Relaxed structures from a DFT study of an N vacancy near the interface of Si2N2O on Si(001)

They can include metastable forms and reference structures, such as a clean host or a free molecule. Learned potentials proposed many of the starting structures, and made any amorphous part.

A periodic cell (H8N49O25Si161, charge +3), relaxed in r2SCAN:
243
Lattice="11.5491 0 0 0 11.5491 0 -0.0578 0.2343 28.0609" pbc="T T T"
O 7.326 7.449 0.076
N 11.324 0.225 0.168
N 3.498 3.351 0.365
Si 9.491 3.892 0.724
Si 6.54 11.463 0.663
Si 5.836 7.536 0.799
Si 1.379 0.341 0.881
Si 5.107 3.682 0.927
Si 1.477 7.741 0.938
Si 9.701 0.084 0.976
Si 10.564 7.769 0.971
Si 2.079 4.011 1.169
Si 5.936 9.584 2.039
Si 1.933 9.815 2.034
Si 5.817 1.785 2.112
Si 9.654 5.851 2.078
Si 5.616 5.673 2.21
Si 9.776 9.64 2.214
Si 9.528 2.046 2.259
Si 1.683 2.069 2.433
Si 1.968 5.956 2.399
Si 7.675 5.797 3.448
Si 3.92 9.745 3.373
Si 3.821 1.896 3.495
Si 7.779 9.568 3.51
Si 7.627 1.967 3.592
Si 11.497 5.769 3.603
Si 0.106 9.728 3.593
Si 11.364 2.027 3.748
Si 3.868 5.905 3.717
Si 3.848 3.858 4.893
Si 7.685 3.919 4.904
Si 7.696 7.688 4.908
Si -0.001 7.758 4.921
Si 3.879 7.887 4.923
Si 7.703 11.537 4.883
Si 3.848 11.573 4.895
Si 11.522 0.053 5.009
Si 11.492 3.938 5.059
Si 1.937 0.053 6.293
Si 1.941 3.877 6.285
Si 5.764 3.919 6.261
Si 9.553 3.919 6.34
Si 9.614 7.743 6.292
Si 1.937 7.775 6.274
Si 5.786 7.793 6.297
Si 5.778 11.59 6.253
Si 9.58 11.571 6.318
Si 5.777 1.988 7.615
Si 1.945 5.82 7.619
Si 5.746 5.834 7.64
Si 1.93 1.974 7.658
Si 9.589 1.972 7.661
Si 9.595 5.834 7.687
Si 1.91 9.685 7.66
Si 5.776 9.709 7.667
Si 9.586 9.665 7.684
Si -0.014 1.987 8.993
Si 3.862 2.009 8.994
Si 7.671 1.995 9.018
Si 0.014 5.791 8.981
Si 3.835 5.808 9.015
Si 7.66 5.823 9.027
Si -0.012 9.684 9.018
Si 3.843 9.707 9.018
Si 7.671 9.713 9.055
Si 0.008 7.718 10.317
Si 3.833 7.75 10.331
Si 3.844 0.111 10.365
Si 7.669 0.106 10.411
Si -0.004 3.89 10.389
Si 3.822 3.893 10.411
Si 7.668 3.896 10.412
Si 7.654 7.759 10.358
Si -0.013 11.633 10.362
Si 9.621 7.719 11.639
Si 9.624 0.102 11.732
Si 1.92 0.165 11.717
Si 5.731 7.716 11.711
Si 1.92 7.756 11.687
Si 5.737 0.124 11.775
Si 1.896 3.895 11.805
Si 5.739 3.876 11.79
Si 9.62 3.888 11.761
Si 9.627 9.65 12.946
Si 1.906 9.742 12.938
Si 5.7 9.672 12.987
Si 5.751 5.809 13.114
Si 1.922 5.867 13.102
Si 9.574 5.852 13.058
Si 5.72 2.005 13.25
Si 9.655 1.984 13.176
Si 1.89 1.998 13.25
Si 7.679 9.534 14.219
Si 3.766 9.7 14.337
Si 0.011 9.832 14.283
Si 11.499 5.992 14.389
Si 7.733 1.943 14.533
Si 3.845 5.804 14.506
Si 7.68 5.767 14.475
Si -0.028 2.048 14.69
Si 3.784 1.994 14.705
Si 7.644 11.373 15.588
Si 7.588 7.738 15.74
Si 3.771 7.806 15.711
Si -0.03 8 15.662
Si -0.006 4.193 15.848
Si 7.811 3.888 15.914
Si 3.795 11.451 15.898
Si 11.431 11.508 15.93
Si 3.798 4.008 16.08
Si 9.553 8.226 16.907
Si 5.835 10.697 16.902
Si 1.852 7.877 17.094
Si 5.635 8.179 17.069
Si 5.878 3.678 17.24
Si 9.359 11.127 17.177
Si 9.735 4.42 17.329
Si 1.792 4.663 17.339
Si 1.819 11.124 17.267
O 9.279 1.014 18.004
N 1.693 6.319 18.04
N 1.901 9.46 17.98
N 9.088 9.594 18.042
N 6.073 2.206 18.268
H 10.092 3.356 18.292
O 5.298 7.281 18.439
O 1.481 3.542 18.513
Si 9.767 6.583 18.467
N 1.936 0.697 18.594
N 6.272 4.705 18.636
Si 6.148 0.512 18.732
N 8.254 7.159 19.082
Si 1.721 2.235 19.431
Si 5.486 5.998 19.441
Si 8.845 1.478 19.489
Si 6.628 3.277 19.517
Si 8.278 8.853 19.474
N 11.02 7.043 19.645
N 4.845 11.23 19.608
Si 3.309 0.376 19.717
Si 1.122 6.564 19.704
Si 1.649 9.468 19.69
N 7.492 0.495 19.876
H 7.905 6.676 19.906
O 6.796 9.394 19.927
N 3.362 2.084 19.983
N 8.234 3.037 19.965
O 0.065 9.662 20.009
N 4.103 5.177 20.068
O 10.123 1.196 20.447
N 2.105 7.924 20.354
N 2.488 10.666 20.601
Si 4.111 3.439 20.698
Si 10.828 8.413 20.699
N 1.348 5.345 20.834
O 6.281 6.508 20.827
Si 5.499 10.028 20.753
O 5.702 3.131 20.86
N 9.211 8.803 20.934
N 0.807 2.509 20.959
Si 3.002 5.501 21.329
N 4.71 8.608 21.456
Si 7.482 0.362 21.593
Si 10.838 2.092 21.601
Si 8.426 3.292 21.682
O 10.039 3.522 21.797
Si 1.34 3.919 21.805
Si 3.063 8.143 21.827
N 3.058 3.893 21.931
N 6.02 11.149 21.993
H 7.679 4.464 22.114
Si 5.907 7.474 22.103
O -0.037 8.208 22.168
Si 2.388 10.803 22.273
N 8.709 11.005 22.331
N 8.031 1.796 22.492
Si 8.658 9.324 22.466
N 3.025 6.622 22.62
N 7.154 8.499 22.749
O 3.596 11.735 22.71
O 1.061 11.402 22.922
N 2.514 9.275 22.963
Si 5.112 0.326 23.22
N 10.751 1.446 23.228
Si 9.129 0.739 23.408
N 5.168 2.039 23.399
H 6.058 2.521 23.412
N 5.39 6.375 23.446
N 0.816 4.289 23.472
H 6.769 8.841 23.63
Si 11.042 8.112 23.7
O 7.961 6.057 23.833
Si 0.806 1.101 23.915
N 9.696 9.145 23.905
N 2.212 2.132 23.976
N 10.539 6.527 23.957
Si 3.814 5.995 24.073
Si 3.892 2.623 24.323
Si 11.314 5.125 24.435
N 3.498 4.351 24.505
Si 6.545 5.965 24.586
Si 2.245 9.34 24.627
Si 1.902 3.673 24.661
Si 9.201 5.948 24.816
N 5.358 11.354 24.823
N 0.803 8.325 24.866
N 8.502 11.581 24.902
N 9.88 4.369 25.023
H 5.296 10.389 25.118
H 2.06 10.688 25.118
O 6.562 4.479 25.23
Si 9.185 10.054 25.278
O 0.591 0.702 25.473
O 3.548 8.834 25.484
O 6.446 7.135 25.722
N 0.603 5.631 25.943
N 4.126 2.095 25.985
Si 5.405 0.974 26.076
Si 0.966 7.227 26.114
O 8.078 9.208 26.13
N 6.852 1.956 26.153
O 8.915 6.699 26.23
N 9.793 1.741 26.318
N 1.623 3.315 26.331
O 10.408 10.493 26.271
Si 8.25 0.989 26.367
Si 9.763 3.435 26.446
Si 3.609 7.508 26.44
Si 10.976 0.479 26.54
Si 6.872 3.624 26.602
Si 7.691 7.714 26.586
Si 2.932 2.471 27.143
Si 0.786 4.451 27.297
N 2.027 7.606 27.336
N 8.37 3.882 27.367
O 5.437 11.649 27.459
O 5.778 4.237 27.584
H 10.187 8.096 27.577
N 10.786 3.974 27.706
O 4.647 7.73 27.663
O 2.38 1.054 27.773
N 8.141 0.284 28.004

A periodic cell (H8N49O25Si161, charge +1), relaxed in r2SCAN:
243
Lattice="11.5491 0 0 0 11.5491 0 -0.0578 0.2343 28.0609" pbc="T T T"
O 7.38 7.54 0.148
N 11.34 0.215 0.169
N 3.505 3.306 0.367
Si 9.484 3.92 0.711
Si 6.547 11.496 0.667
Si 1.396 0.286 0.892
Si 5.101 3.696 0.928
Si 1.368 7.655 0.875
Si 9.712 0.091 0.986
Si 5.975 7.703 1
Si 10.474 7.781 0.953
Si 2.077 3.974 1.154
Si 1.932 9.742 1.995
Si 5.824 1.813 2.107
Si 9.622 5.864 2.078
Si 9.541 2.061 2.239
Si 5.59 5.715 2.191
Si 6.011 9.709 2.178
Si 9.786 9.659 2.236
Si 1.679 2.035 2.419
Si 1.933 5.927 2.373
Si 3.909 9.748 3.387
Si 3.818 1.909 3.486
Si 7.652 5.821 3.455
Si 7.642 1.991 3.585
Si 11.473 5.767 3.597
Si 7.845 9.633 3.608
Si 0.123 9.713 3.594
Si 11.365 2.028 3.741
Si 3.838 5.931 3.699
Si 3.833 0.041 4.888
Si 7.731 0.048 4.928
Si 3.84 3.876 4.868
Si 7.68 3.936 4.895
Si 7.695 7.706 4.925
Si -0.004 7.752 4.92
Si 3.875 7.895 4.926
Si 11.532 0.054 4.996
Si 11.486 3.935 5.045
Si 5.751 3.935 6.247
Si 1.934 0.068 6.297
Si 5.771 0.055 6.251
Si 1.935 3.893 6.27
Si 9.552 3.934 6.335
Si 9.617 7.745 6.305
Si 1.932 7.782 6.279
Si 5.778 7.801 6.307
Si 9.608 11.593 6.341
Si 5.767 2.006 7.604
Si 1.947 5.824 7.615
Si 5.742 5.838 7.638
Si 1.927 1.996 7.651
Si 9.599 1.996 7.667
Si 9.597 5.836 7.692
Si 1.904 9.698 7.659
Si 5.769 9.724 7.666
Si 9.586 9.674 7.689
Si -0.009 2.005 9.002
Si 3.854 2.022 8.991
Si 7.665 2.004 9.006
Si 0.019 5.8 8.986
Si 3.83 5.817 9.016
Si 7.657 5.832 9.026
Si -0.012 9.692 9.026
Si 3.835 9.716 9.021
Si 7.664 9.721 9.054
Si 0.01 7.723 10.324
Si 3.83 7.755 10.332
Si -0.013 0.096 10.367
Si 3.84 0.128 10.366
Si 7.663 0.12 10.404
Si 0.002 3.902 10.403
Si 3.822 3.904 10.416
Si 7.666 3.901 10.408
Si 7.647 7.764 10.356
Si 9.615 7.731 11.633
Si 9.614 0.11 11.726
Si 1.917 0.167 11.726
Si 5.725 7.727 11.708
Si 1.922 7.761 11.695
Si 5.731 0.132 11.771
Si 1.9 3.902 11.818
Si 5.739 3.883 11.79
Si 9.612 3.896 11.76
Si 9.621 9.659 12.943
Si 1.906 9.745 12.956
Si 5.698 9.68 12.983
Si 5.748 5.818 13.115
Si 1.924 5.876 13.117
Si 9.571 5.863 13.054
Si 9.653 1.986 13.175
Si 1.891 2.002 13.263
Si 5.723 2.014 13.254
Si 7.667 9.548 14.207
Si 3.777 9.703 14.336
Si -0.006 9.831 14.274
Si 11.488 5.996 14.382
Si 7.733 1.944 14.53
Si 3.853 5.809 14.512
Si 7.676 5.782 14.47
Si 3.793 1.996 14.707
Si 11.511 2.047 14.684
Si 7.658 11.373 15.596
Si 3.777 7.812 15.723
Si 7.588 7.755 15.734
Si 11.513 8.001 15.658
Si -0.009 4.195 15.841
Si 7.817 3.894 15.905
Si 3.8 11.451 15.901
Si 11.426 11.505 15.93
Si 3.807 4.013 16.089
Si 9.545 8.224 16.909
Si 5.844 10.701 16.897
Si 1.841 7.88 17.063
Si 5.645 8.184 17.074
Si 5.897 3.691 17.234
Si 1.819 11.126 17.228
Si 9.362 11.125 17.173
Si 9.731 4.42 17.32
Si 1.789 4.652 17.309
O 9.29 1.012 18.013
N 1.674 6.313 18.008
N 1.878 9.468 17.957
N 9.094 9.593 18.06
N 6.085 2.212 18.268
H 10.072 3.353 18.285
O 1.475 3.522 18.481
Si 9.744 6.58 18.46
O 5.32 7.284 18.455
N 1.932 0.685 18.572
N 6.318 4.711 18.638
Si 6.153 0.513 18.721
N 8.24 7.155 19.109
Si 1.718 2.22 19.398
Si 5.502 5.988 19.438
Si 8.848 1.467 19.493
Si 6.643 3.277 19.513
Si 8.289 8.854 19.482
N 11.002 7.047 19.638
N 4.847 11.231 19.598
Si 3.306 0.365 19.684
Si 1.097 6.559 19.653
Si 1.62 9.481 19.654
N 7.491 0.492 19.881
H 7.92 6.681 19.949
O 6.814 9.405 19.946
N 3.361 2.069 19.957
N 8.242 3.027 19.981
N 4.102 5.133 19.98
O 0.049 9.666 20.034
N 2.083 7.933 20.295
O 10.112 1.17 20.464
N 2.481 10.663 20.578
Si 4.115 3.417 20.666
N 1.331 5.307 20.749
Si 10.83 8.397 20.715
Si 5.504 10.04 20.739
N 0.805 2.483 20.929
O 5.707 3.128 20.852
O 6.226 6.475 20.885
N 9.213 8.784 20.955
Si 2.984 5.474 21.207
N 4.714 8.622 21.416
Si 7.482 0.351 21.596
Si 10.844 2.075 21.598
Si 8.426 3.273 21.695
Si 3.061 8.155 21.732
O 10.039 3.5 21.803
Si 1.337 3.899 21.766
N 3.058 3.897 21.89
N 6.006 11.163 21.989
H 7.696 4.452 22.148
Si 5.863 7.484 22.136
O -0.032 8.17 22.18
Si 2.4 10.816 22.246
N 8.695 10.982 22.348
N 8.026 1.779 22.504
N 3.031 6.614 22.451
Si 8.669 9.299 22.486
O 3.58 0.233 22.684
N 7.145 8.489 22.771
N 2.581 9.282 22.922
O 1.076 11.394 22.925
Si 5.098 0.376 23.193
N 10.746 1.425 23.226
Si 9.126 0.721 23.413
N 5.109 2.086 23.39
N 0.772 4.256 23.39
H 5.99 2.578 23.465
N 5.273 6.475 23.563
Si 11.087 8.07 23.736
H 6.792 8.804 23.675
Si 0.799 1.099 23.915
O 7.863 6.107 23.931
N 9.739 9.135 23.922
N 2.148 2.178 23.994
Si 3.623 6.01 23.974
N 10.489 6.512 23.967
Si 3.81 2.642 24.322
Si 11.263 5.08 24.353
N 3.433 4.374 24.523
Si 2.216 9.311 24.556
Si 1.806 3.75 24.745
Si 6.437 5.981 24.675
Si 9.159 5.955 24.846
N 0.931 8.167 24.803
N 5.369 11.382 24.787
N 8.509 11.57 24.915
N 9.836 4.363 25.007
H 5.529 10.416 25.027
H 1.982 10.631 25.092
O 6.492 4.457 25.228
Si 9.184 10.033 25.286
O 0.574 0.635 25.458
O 3.587 8.928 25.511
Si 1.724 6.852 25.618
N 0.818 5.404 25.737
O 6.358 7.07 25.904
N 4.116 2.075 25.974
Si 5.41 0.975 26.062
O 8.024 9.175 26.07
N 6.856 1.953 26.152
N 9.804 1.741 26.328
O 8.879 6.681 26.275
O 10.378 10.475 26.311
Si 8.258 0.987 26.375
N 1.602 3.157 26.392
Si 9.747 3.438 26.437
Si 10.975 0.46 26.549
Si 6.855 3.62 26.6
Si 7.668 7.706 26.638
Si 3.564 8.173 26.903
Si 2.938 2.387 27.168
Si 0.804 4.388 27.269
N 2.103 7.491 27.277
N 8.355 3.879 27.358
O 5.462 11.628 27.439
O 5.774 4.248 27.587
H 10.028 8.173 27.602
N 10.768 4.048 27.665
O 2.449 0.946 27.806
O 4.757 8.293 27.883
N 8.148 0.287 28.006

A periodic cell (H8N49O25Si161, charge -1), relaxed in r2SCAN:
243
Lattice="11.5491 0 0 0 11.5491 0 -0.0578 0.2343 28.0609" pbc="T T T"
N 11.352 0.24 0.176
O 7.402 7.488 0.155
N 3.5 3.3 0.401
Si 1.515 7.59 0.648
Si 9.482 3.926 0.703
Si 6.554 11.492 0.668
Si 1.418 0.268 0.892
Si 5.906 7.666 0.869
Si 10.584 7.764 0.9
Si 9.724 0.089 0.979
Si 5.092 3.694 0.959
Si 2.066 3.978 1.158
Si 1.954 9.685 1.908
Si 5.825 1.802 2.12
Si 9.647 5.884 2.051
Si 6.008 9.653 2.109
Si 9.545 2.06 2.235
Si 5.605 5.726 2.179
Si 9.817 9.627 2.193
Si 1.958 5.96 2.32
Si 1.686 2.03 2.415
Si 3.915 9.737 3.334
Si 7.668 5.819 3.43
Si 3.819 1.899 3.491
Si 7.847 9.609 3.546
Si 0.16 9.696 3.541
Si 7.649 1.983 3.585
Si 11.504 5.775 3.56
Si 11.372 2.019 3.735
Si 3.844 5.923 3.675
Si 3.847 3.876 4.858
Si 7.697 3.938 4.881
Si 7.705 7.703 4.9
Si 0.008 7.752 4.893
Si 3.882 7.892 4.896
Si 3.839 11.565 4.866
Si 7.739 11.568 4.894
Si 11.502 3.942 5.019
Si -0.004 11.579 4.966
Si 5.762 3.934 6.233
Si 5.779 11.591 6.228
Si 1.94 0.057 6.279
Si 1.943 3.891 6.26
Si 9.569 3.933 6.318
Si 9.627 7.743 6.282
Si 1.941 7.78 6.258
Si 5.785 7.799 6.283
Si 9.617 11.576 6.314
Si 1.933 1.988 7.636
Si 5.777 1.998 7.585
Si 9.609 1.985 7.643
Si 1.952 5.824 7.603
Si 5.749 5.838 7.623
Si 1.909 9.691 7.648
Si 9.605 5.835 7.677
Si 5.776 9.718 7.652
Si 9.593 9.667 7.676
Si -0.004 1.998 8.991
Si 3.861 2.017 8.978
Si 7.675 1.999 8.991
Si 0.024 5.8 8.978
Si 3.836 5.817 9.005
Si 7.664 5.832 9.015
Si -0.008 9.688 9.018
Si 3.841 9.713 9.011
Si 7.671 9.717 9.044
Si 0.012 7.721 10.322
Si 3.833 7.754 10.328
Si -0.01 0.093 10.363
Si 3.844 0.125 10.36
Si 7.669 0.118 10.397
Si 0.004 3.898 10.394
Si 3.827 3.901 10.407
Si 7.671 3.897 10.398
Si 7.652 7.762 10.351
Si 9.617 7.732 11.635
Si 9.617 0.109 11.727
Si 1.92 0.165 11.724
Si 5.729 7.727 11.705
Si 1.925 7.762 11.694
Si 5.735 0.13 11.768
Si 1.903 3.901 11.813
Si 5.743 3.883 11.785
Si 9.616 3.895 11.758
Si 9.622 9.659 12.95
Si 1.907 9.744 12.96
Si 5.7 9.679 12.985
Si 5.749 5.818 13.115
Si 1.925 5.876 13.117
Si 9.572 5.863 13.056
Si 9.653 1.987 13.18
Si 1.893 2.002 13.264
Si 5.724 2.014 13.254
Si 7.666 9.549 14.216
Si 3.779 9.703 14.342
Si -0.005 9.832 14.284
Si 11.489 6.002 14.387
Si 7.731 1.947 14.538
Si 3.853 5.812 14.516
Si 7.676 5.784 14.476
Si 3.793 1.996 14.713
Si 11.513 2.05 14.692
Si 7.651 11.374 15.607
Si 3.772 7.814 15.733
Si 7.587 7.755 15.746
Si 11.514 8.005 15.675
Si -0.009 4.204 15.849
Si 7.81 3.9 15.917
Si 3.797 11.449 15.911
Si 11.427 11.505 15.943
Si 3.804 4.018 16.096
Si 9.543 8.225 16.927
Si 5.838 10.703 16.916
Si 1.84 7.884 17.09
Si 5.64 8.179 17.09
Si 9.354 11.126 17.185
Si 5.888 3.696 17.253
Si 9.728 4.429 17.329
Si 1.787 4.666 17.326
Si 1.82 11.124 17.252
O 9.279 1.012 18.021
N 1.676 6.321 18.028
N 1.882 9.469 17.977
N 9.083 9.596 18.066
N 6.076 2.212 18.271
H 10.072 3.35 18.28
O 1.469 3.522 18.474
Si 9.751 6.586 18.488
O 5.31 7.274 18.459
N 1.927 0.688 18.581
Si 6.137 0.515 18.746
N 6.299 4.713 18.655
N 8.238 7.162 19.112
Si 1.714 2.226 19.407
Si 8.839 1.469 19.506
Si 6.632 3.274 19.524
Si 5.487 5.993 19.475
Si 8.275 8.861 19.502
N 4.833 11.232 19.615
Si 3.292 0.367 19.719
Si 1.116 6.561 19.698
N 11.006 7.035 19.66
Si 1.617 9.48 19.685
N 7.481 0.497 19.891
H 7.895 6.689 19.945
O 6.798 9.416 19.947
N 3.358 2.079 19.954
N 8.234 3.031 19.977
N 4.101 5.139 20.032
O 0.032 9.658 20.016
N 2.078 7.939 20.322
O 10.111 1.178 20.465
N 2.455 10.675 20.603
Si 4.107 3.423 20.688
Si 10.821 8.401 20.729
N 1.362 5.308 20.777
Si 5.491 10.04 20.774
N 0.8 2.487 20.918
O 5.7 3.111 20.859
O 6.227 6.505 20.892
N 9.202 8.793 20.963
Si 3.011 5.485 21.309
N 4.695 8.633 21.436
Si 7.47 0.361 21.614
Si 10.844 2.083 21.605
Si 8.421 3.282 21.697
O 10.033 3.509 21.785
Si 1.347 3.891 21.777
Si 3.044 8.145 21.797
N 3.062 3.876 21.92
N 5.992 11.187 22.004
H 7.689 4.463 22.136
Si 5.837 7.489 22.177
O 11.502 8.193 22.187
Si 2.38 10.802 22.287
N 8.693 10.994 22.347
N 8.025 1.791 22.505
N 3.038 6.626 22.528
Si 8.654 9.309 22.503
O 3.569 0.233 22.679
N 7.127 8.519 22.773
O 1.062 11.424 22.929
N 2.538 9.279 22.958
Si 5.074 0.387 23.222
N 10.744 1.442 23.23
Si 9.132 0.732 23.416
N 5.099 2.097 23.423
N 0.737 4.214 23.366
H 5.979 2.595 23.459
N 5.26 6.522 23.577
H 6.776 8.835 23.679
Si 11.076 8.073 23.751
Si 0.816 1.126 23.928
O 7.841 6.094 23.909
N 10.471 6.497 23.917
N 9.716 9.136 23.927
N 2.151 2.199 24.014
Si 3.591 6.12 24.219
Si 11.219 5.046 24.305
Si 3.802 2.699 24.352
N 3.398 4.397 24.546
Si 2.252 9.258 24.643
Si 6.415 6.046 24.691
Si 1.782 3.79 24.768
Si 9.141 5.958 24.813
N 0.851 8.208 24.846
N 5.338 11.378 24.809
N 8.522 11.582 24.916
N 9.784 4.348 24.972
H 5.234 10.412 25.092
H 2.024 10.607 25.122
O 6.475 4.525 25.275
Si 9.223 10.057 25.298
O 0.591 0.678 25.47
O 3.573 8.772 25.488
Si 1.639 6.823 25.569
N 0.761 5.323 25.685
O 6.492 7.213 25.83
N 4.126 2.107 25.997
Si 5.406 0.995 26.062
N 6.863 1.971 26.127
O 8.132 9.23 26.181
N 9.807 1.76 26.333
O 8.945 6.69 26.255
O 10.425 10.513 26.298
Si 8.262 1.003 26.371
N 1.606 3.153 26.42
Si 9.733 3.459 26.424
Si 3.893 7.45 26.534
Si 10.994 0.496 26.555
Si 6.846 3.637 26.602
Si 7.765 7.74 26.661
Si 2.945 2.397 27.184
N 2.172 7.278 27.179
Si 0.796 4.394 27.261
N 8.348 3.889 27.361
O 5.469 11.672 27.451
O 5.781 4.213 27.628
H 10.033 8.178 27.587
N 10.755 4.062 27.656
O 2.47 0.95 27.821
O 4.697 8.164 27.814
N 8.155 0.308 28.007

A periodic cell (H8N49O25Si161, net moment 1 μB), relaxed in r2SCAN:
243
Lattice="11.5491 0 0 0 11.5491 0 -0.0578 0.2343 28.0609" pbc="T T T"
O 7.284 7.496 0.09
N 11.341 0.21 0.199
N 3.518 3.314 0.376
Si 9.511 3.963 0.685
Si 6.543 11.464 0.672
Si 1.38 0.341 0.947
Si 5.117 3.678 0.943
Si 5.811 7.582 0.854
Si 9.704 0.124 1.005
Si 2.102 4.066 1.119
Si 10.376 7.871 1.098
Si 1.234 7.939 1.152
Si 5.814 1.79 2.117
Si 9.587 5.887 2.105
Si 5.907 9.624 2.082
Si 9.534 2.11 2.231
Si 5.581 5.69 2.214
Si 9.692 9.741 2.331
Si 1.828 9.936 2.279
Si 1.661 2.14 2.413
Si 1.918 6.014 2.376
Si 3.894 9.778 3.444
Si 3.798 1.934 3.49
Si 7.624 5.811 3.475
Si 7.63 2.006 3.584
Si 11.46 5.797 3.603
Si 7.71 9.639 3.596
Si 11.349 2.081 3.747
Si 3.816 5.936 3.708
Si 11.538 9.81 3.749
Si 3.813 0.082 4.918
Si 7.666 0.06 4.925
Si 3.822 3.891 4.883
Si 7.657 3.939 4.914
Si 7.66 7.714 4.927
Si 3.855 7.899 4.944
Si 11.504 7.776 4.953
Si 11.467 0.154 5.084
Si 11.463 3.977 5.063
Si 1.907 0.098 6.322
Si 5.74 0.098 6.282
Si 1.916 3.908 6.282
Si 5.73 3.948 6.263
Si 1.907 7.797 6.289
Si 5.756 7.811 6.322
Si 9.575 7.757 6.321
Si 9.529 0.081 6.375
Si 9.527 3.951 6.35
Si 5.745 2.035 7.635
Si 1.928 5.838 7.624
Si 1.91 2.02 7.673
Si 9.555 2.025 7.696
Si 9.567 5.85 7.708
Si 5.724 5.85 7.652
Si 1.886 9.714 7.666
Si 5.751 9.743 7.669
Si 9.562 9.692 7.697
Si 3.833 2.042 9.012
Si 7.636 2.031 9.038
Si 11.515 2.014 9.008
Si -0.001 5.809 8.989
Si 3.812 5.827 9.024
Si 7.634 5.841 9.042
Si 3.82 9.729 9.025
Si 11.518 9.702 9.027
Si 7.644 9.735 9.062
Si -0.002 7.731 10.325
Si 3.82 7.767 10.335
Si 3.829 0.138 10.371
Si 7.651 0.132 10.412
Si 11.526 0.103 10.367
Si -0.014 3.91 10.406
Si 3.809 3.919 10.431
Si 7.647 3.919 10.432
Si 7.634 7.776 10.361
Si 9.605 7.735 11.632
Si 9.607 0.113 11.723
Si 1.908 0.172 11.725
Si 5.715 7.733 11.711
Si 1.913 7.765 11.694
Si 5.721 0.137 11.774
Si 1.886 3.906 11.822
Si 5.725 3.892 11.804
Si 9.604 3.901 11.766
Si 9.619 9.661 12.938
Si 1.905 9.748 12.951
Si 5.697 9.685 12.983
Si 5.744 5.826 13.119
Si 1.922 5.879 13.116
Si 9.569 5.867 13.052
Si 9.654 1.985 13.169
Si 1.89 2.002 13.262
Si 5.72 2.015 13.257
Si 7.669 9.548 14.201
Si 3.777 9.702 14.33
Si -0.006 9.828 14.264
Si 11.487 5.992 14.376
Si 7.737 1.935 14.52
Si 3.853 5.804 14.511
Si 7.677 5.779 14.464
Si 3.794 1.991 14.707
Si 11.511 2.042 14.677
Si -0.028 7.996 15.644
Si 7.668 11.368 15.595
Si 3.785 7.81 15.71
Si 7.601 7.752 15.722
Si 0.002 4.186 15.828
Si 7.834 3.884 15.885
Si 3.808 11.444 15.897
Si 11.435 11.497 15.918
Si 3.826 4.003 16.086
Si 9.56 8.214 16.897
Si 5.854 10.689 16.892
Si 1.85 7.868 17.044
Si 5.659 8.173 17.053
Si 5.928 3.66 17.219
Si 1.827 11.107 17.213
Si 9.379 11.11 17.165
Si 9.743 4.409 17.305
Si 1.806 4.632 17.293
N 1.882 9.454 17.934
O 9.318 0.991 18.012
N 1.681 6.298 17.976
N 9.117 9.579 18.047
N 6.122 2.185 18.253
H 10.078 3.337 18.265
O 1.493 3.481 18.442
Si 9.761 6.567 18.444
O 5.343 7.246 18.412
N 1.935 0.648 18.562
N 6.388 4.683 18.605
Si 6.178 0.489 18.723
N 8.26 7.144 19.088
Si 1.736 2.187 19.376
Si 5.535 5.945 19.388
Si 8.88 1.432 19.498
Si 6.691 3.251 19.494
Si 8.318 8.839 19.475
Si 1.11 6.547 19.624
N 11.017 7.032 19.615
Si 1.629 9.466 19.635
N 4.871 11.206 19.592
Si 3.323 0.325 19.671
N 7.518 0.463 19.88
N 3.388 2.029 19.912
N 4.131 5.062 19.866
H 7.929 6.666 19.922
O 6.842 9.39 19.917
N 8.281 2.994 19.975
O 0.059 9.649 20.014
N 2.099 7.918 20.252
O 10.144 1.13 20.465
Si 4.151 3.371 20.611
N 2.499 10.632 20.565
N 1.354 5.268 20.679
Si 10.852 8.377 20.706
Si 5.537 10.013 20.728
O 5.741 3.097 20.824
O 6.246 6.431 20.831
N 0.83 2.454 20.9
N 9.237 8.762 20.946
Si 3.019 5.428 21.087
N 4.758 8.591 21.37
Si 7.512 0.313 21.601
Si 10.881 2.039 21.597
Si 8.458 3.236 21.693
Si 1.371 3.875 21.728
Si 3.103 8.13 21.683
O 10.07 3.463 21.795
N 3.093 3.871 21.818
N 6.037 11.125 21.984
H 7.72 4.412 22.133
Si 5.894 7.434 22.096
O -0.006 8.137 22.159
Si 2.427 10.767 22.244
N 3.133 6.561 22.304
N 8.723 10.943 22.354
N 8.059 1.742 22.499
Si 8.708 9.257 22.495
O 3.61 0.191 22.666
N 7.182 8.433 22.751
N 2.633 9.234 22.898
O 1.101 11.369 22.898
Si 5.123 0.319 23.2
N 10.777 1.391 23.223
N 0.812 4.22 23.335
Si 9.161 0.686 23.415
N 5.139 2.026 23.401
H 6.011 2.532 23.473
N 5.329 6.389 23.481
Si 11.161 8.025 23.736
H 6.816 8.733 23.656
Si 3.671 5.915 23.829
Si 0.829 1.054 23.918
O 7.921 6.019 23.905
N 10.525 6.478 23.946
N 9.797 9.102 23.925
N 2.167 2.14 23.989
Si 3.829 2.579 24.327
Si 11.313 5.05 24.309
N 3.488 4.302 24.464
Si 6.478 5.939 24.626
Si 2.28 9.251 24.562
Si 1.839 3.736 24.736
N 1.032 8.061 24.739
Si 9.207 5.925 24.843
N 5.383 11.33 24.796
N 8.555 11.545 24.919
N 9.899 4.334 24.999
H 1.978 10.586 25.019
H 5.358 10.36 25.079
O 6.5 4.431 25.23
Si 9.232 10.002 25.291
Si 1.999 6.714 25.378
O 0.592 0.606 25.465
O 3.554 8.833 25.543
N 0.947 5.326 25.634
O 6.416 7.074 25.791
N 4.129 2.036 25.991
Si 5.43 0.945 26.057
N 6.88 1.928 26.14
O 8.07 9.159 26.078
N 9.832 1.72 26.349
O 8.915 6.67 26.263
O 10.406 10.452 26.332
Si 8.284 0.965 26.378
N 1.633 3.12 26.396
Si 9.793 3.42 26.432
Si 11.005 0.43 26.57
Si 6.881 3.598 26.595
Si 7.676 7.684 26.604
Si 3.204 8.01 26.941
Si 2.956 2.364 27.19
Si 0.851 4.4 27.22
N 8.392 3.874 27.335
O 5.475 11.615 27.44
N 10.808 4.08 27.647
O 5.82 4.208 27.613
H 9.984 8.237 27.728
O 4.576 7.832 27.775
N 1.887 8.576 27.757
O 2.464 0.94 27.871
N 8.152 0.28 28.018
